Relaxed structures: La5In3O

In La5In3O, one In atom in 12 (9-fold site) was replaced by Zn or Ge. All runs used one cell of 36 atoms, in which the atoms and the lattice relaxed.

La5In3O (Fmmm), relaxed in HISS:
{"group": "Fmmm", "cell": {"a": 12.178, "b": 12.182, "c": 15.099}, "sites": [["In", "8f", 0.25, 0.25, 0.25], ["In", "8g", 0.1238, 0, 0], ["In", "8h", 0, 0.1239, 0.5], ["La", "8e", 0.25, 0.25, 0], ["La", "16m", 0, 0.1564, 0.155], ["La", "16n", 0.1563, 0, 0.3449], ["O", "8i", 0, 0, 0.25]]}

Zn substituting for In (9-fold site) in La5In3O (Fmmm), 1 in 12, relaxed in r2SCAN:
{"group": "Cmm2", "cell": {"a": 12.08, "b": 15.024, "c": 12.137}, "sites": [["In", "2a", 0, 0, 0.626], ["In", "2a", 0, 0, 0.8778], ["In", "2b", 0, 0.5, 0.3703], ["In", "4c", 0.25, 0.25, 0.4992], ["In", "4c", 0.25, 0.25, 0.9996], ["In", "4d", 0.1243, 0, 0.2484], ["In", "4d", 0.1247, 0.5, 0.7494], ["La", "4d", 0.2353, 0.5, 0.0058], ["La", "4d", 0.2486, 0.5, 0.498], ["La", "4e", 0, 0.1548, 0.0899], ["La", "4e", 0, 0.1555, 0.4069], ["La", "4e", 0, 0.3431, 0.5916], ["La", "4e", 0, 0.3441, 0.9072], ["La", "8f", 0.1579, 0.3444, 0.2488], ["La", "8f", 0.1587, 0.1539, 0.7516], ["O", "4e", 0, 0.2498, 0.2488], ["O", "4e", 0, 0.2498, 0.7506], ["Zn", "2b", 0, 0.5, 0.134]]}

Zn substituting for In (9-fold site) in La5In3O (Fmmm), 1 in 12, relaxed in PBEsol:
{"group": "Cmm2", "cell": {"a": 11.935, "b": 14.608, "c": 11.978}, "sites": [["In", "2a", 0, 0, 0.6255], ["In", "2a", 0, 0, 0.8788], ["In", "2b", 0, 0.5, 0.3711], ["In", "4c", 0.25, 0.25, 0.4992], ["In", "4c", 0.25, 0.25, 0.9999], ["In", "4d", 0.1246, 0, 0.2477], ["In", "4d", 0.1253, 0.5, 0.7486], ["La", "4d", 0.2346, 0.5, 0.0056], ["La", "4d", 0.2494, 0.5, 0.4976], ["La", "4e", 0, 0.1564, 0.0884], ["La", "4e", 0, 0.1565, 0.4086], ["La", "4e", 0, 0.3419, 0.5897], ["La", "4e", 0, 0.3436, 0.9095], ["La", "8f", 0.1596, 0.3435, 0.249], ["La", "8f", 0.1601, 0.1555, 0.7516], ["O", "4e", 0, 0.2501, 0.2486], ["O", "4e", 0, 0.2502, 0.7506], ["Zn", "2b", 0, 0.5, 0.1339]]}

Zn substituting for In (9-fold site) in La5In3O (Fmmm), 1 in 12, relaxed in r2SCAN+rVV10:
{"group": "Cmm2", "cell": {"a": 12.025, "b": 14.903, "c": 12.074}, "sites": [["In", "2a", 0, 0, 0.6264], ["In", "2a", 0, 0, 0.8775], ["In", "2b", 0, 0.5, 0.3702], ["In", "4c", 0.25, 0.25, 0.4991], ["In", "4c", 0.25, 0.25, 0.9997], ["In", "4d", 0.1242, 0, 0.2483], ["In", "4d", 0.1245, 0.5, 0.7493], ["La", "4d", 0.2348, 0.5, 0.0057], ["La", "4d", 0.2487, 0.5, 0.4979], ["La", "4e", 0, 0.155, 0.0891], ["La", "4e", 0, 0.1557, 0.4078], ["La", "4e", 0, 0.3429, 0.5907], ["La", "4e", 0, 0.3439, 0.9084], ["La", "8f", 0.1587, 0.3443, 0.2487], ["La", "8f", 0.1595, 0.1543, 0.7515], ["O", "4e", 0, 0.2498, 0.2488], ["O", "4e", 0, 0.25, 0.7506], ["Zn", "2b", 0, 0.5, 0.1342]]}

Zn substituting for In (9-fold site) in La5In3O (Fmmm), 1 in 12, relaxed in HSE06:
{"group": "Cmm2", "cell": {"a": 12.096, "b": 15.053, "c": 12.162}, "sites": [["In", "2a", 0, 0, 0.6257], ["In", "2a", 0, 0, 0.878], ["In", "2b", 0, 0.5, 0.3711], ["In", "4c", 0.25, 0.25, 0.4992], ["In", "4c", 0.25, 0.25, 0.9996], ["In", "4d", 0.1248, 0, 0.2484], ["In", "4d", 0.1249, 0.5, 0.7496], ["La", "4d", 0.2376, 0.5, 0.0045], ["La", "4d", 0.2482, 0.5, 0.4982], ["La", "4e", 0, 0.1548, 0.4056], ["La", "4e", 0, 0.1549, 0.0916], ["La", "4e", 0, 0.3432, 0.593], ["La", "4e", 0, 0.3437, 0.905], ["La", "8f", 0.1568, 0.344, 0.2494], ["La", "8f", 0.1575, 0.1536, 0.7514], ["O", "4e", 0, 0.2496, 0.7503], ["O", "4e", 0, 0.2497, 0.2492], ["Zn", "2b", 0, 0.5, 0.1333]]}

Ge substituting for In (9-fold site) in La5In3O (Fmmm), 1 in 12, relaxed in r2SCAN:
{"group": "Cmm2", "cell": {"a": 12.14, "b": 14.945, "c": 12.11}, "sites": [["Ge", "2b", 0, 0.5, 0.1283], ["In", "2a", 0, 0, 0.6269], ["In", "2a", 0, 0, 0.8763], ["In", "2b", 0, 0.5, 0.3747], ["In", "4c", 0.25, 0.25, 0.0013], ["In", "4c", 0.25, 0.25, 0.4982], ["In", "4d", 0.1239, 0, 0.2491], ["In", "4d", 0.1245, 0.5, 0.7492], ["La", "4d", 0.2425, 0.5, 0.0018], ["La", "4d", 0.2468, 0, 0.5003], ["La", "4e", 0, 0.1549, 0.0896], ["La", "4e", 0, 0.1579, 0.4064], ["La", "4e", 0, 0.3442, 0.5925], ["La", "4e", 0, 0.3462, 0.9121], ["La", "8f", 0.1562, 0.3485, 0.2473], ["La", "8f", 0.1577, 0.1558, 0.7512], ["O", "4e", 0, 0.251, 0.7522], ["O", "4e", 0, 0.2521, 0.2473]]}

Ge substituting for In (9-fold site) in La5In3O (Fmmm), 1 in 12, relaxed in PBEsol:
{"group": "Cmm2", "cell": {"a": 12.007, "b": 14.499, "c": 11.96}, "sites": [["Ge", "2b", 0, 0.5, 0.1284], ["In", "2a", 0, 0, 0.6262], ["In", "2a", 0, 0, 0.8767], ["In", "2b", 0, 0.5, 0.3759], ["In", "4c", 0.25, 0.25, 0.0009], ["In", "4c", 0.25, 0.25, 0.4983], ["In", "4d", 0.1241, 0, 0.2488], ["In", "4d", 0.1255, 0.5, 0.7483], ["La", "4d", 0.2401, 0.5, 0.0028], ["La", "4d", 0.2468, 0, 0.4998], ["La", "4e", 0, 0.1561, 0.0874], ["La", "4e", 0, 0.1594, 0.4079], ["La", "4e", 0, 0.3427, 0.5908], ["La", "4e", 0, 0.3464, 0.9154], ["La", "8f", 0.1577, 0.3479, 0.2465], ["La", "8f", 0.1591, 0.1576, 0.7519], ["O", "4e", 0, 0.2515, 0.7527], ["O", "4e", 0, 0.2522, 0.2468]]}

Ge substituting for In (9-fold site) in La5In3O (Fmmm), 1 in 12, relaxed in r2SCAN+rVV10:
{"group": "Cmm2", "cell": {"a": 12.087, "b": 14.824, "c": 12.047}, "sites": [["Ge", "2b", 0, 0.5, 0.1287], ["In", "2a", 0, 0, 0.6272], ["In", "2a", 0, 0, 0.8756], ["In", "2b", 0, 0.5, 0.3742], ["In", "4c", 0.25, 0.25, 0.0013], ["In", "4c", 0.25, 0.25, 0.4981], ["In", "4d", 0.1239, 0, 0.2491], ["In", "4d", 0.1241, 0.5, 0.7492], ["La", "4d", 0.2424, 0.5, 0.0018], ["La", "4d", 0.2469, 0, 0.5005], ["La", "4e", 0, 0.1549, 0.0886], ["La", "4e", 0, 0.1581, 0.4074], ["La", "4e", 0, 0.3438, 0.5915], ["La", "4e", 0, 0.346, 0.9135], ["La", "8f", 0.157, 0.3481, 0.2472], ["La", "8f", 0.1586, 0.1564, 0.7512], ["O", "4e", 0, 0.2512, 0.7523], ["O", "4e", 0, 0.2519, 0.2471]]}

Ge substituting for In (9-fold site) in La5In3O (Fmmm), 1 in 12, relaxed in HSE06:
{"group": "Cmm2", "cell": {"a": 12.143, "b": 14.992, "c": 12.121}, "sites": [["Ge", "2b", 0, 0.5, 0.1301], ["In", "2a", 0, 0, 0.6272], ["In", "2a", 0, 0, 0.8764], ["In", "2b", 0, 0.5, 0.3742], ["In", "4c", 0.25, 0.25, 0.0012], ["In", "4c", 0.25, 0.25, 0.4984], ["In", "4d", 0.1243, 0, 0.2492], ["In", "4d", 0.1246, 0.5, 0.7494], ["La", "4d", 0.2429, 0.5, 0.0019], ["La", "4d", 0.2467, 0, 0.5], ["La", "4e", 0, 0.1544, 0.0909], ["La", "4e", 0, 0.1575, 0.405], ["La", "4e", 0, 0.3445, 0.5938], ["La", "4e", 0, 0.3456, 0.9101], ["La", "8f", 0.1549, 0.3481, 0.2473], ["La", "8f", 0.1564, 0.1555, 0.751], ["O", "4e", 0, 0.251, 0.7518], ["O", "4e", 0, 0.2517, 0.2476]]}

Ge substituting for In (9-fold site) in La5In3O (Fmmm), 1 in 12, relaxed in HISS:
{"group": "Cmm2", "cell": {"a": 12.144, "b": 15.042, "c": 12.124}, "sites": [["Ge", "2b", 0, 0.5, 0.1311], ["In", "2a", 0, 0, 0.6271], ["In", "2a", 0, 0, 0.8758], ["In", "2b", 0, 0.5, 0.373], ["In", "4c", 0.25, 0.25, 0.0013], ["In", "4c", 0.25, 0.25, 0.4984], ["In", "4d", 0.124, 0.5, 0.7498], ["In", "4d", 0.1241, 0, 0.2495], ["La", "4d", 0.2437, 0.5, 0.0021], ["La", "4d", 0.2475, 0, 0.5002], ["La", "4e", 0, 0.1538, 0.0914], ["La", "4e", 0, 0.1569, 0.405], ["La", "4e", 0, 0.3448, 0.5938], ["La", "4e", 0, 0.3456, 0.9095], ["La", "8f", 0.1547, 0.348, 0.2476], ["La", "8f", 0.1563, 0.1551, 0.7506], ["O", "4e", 0, 0.2509, 0.7517], ["O", "4e", 0, 0.2515, 0.2475]]}
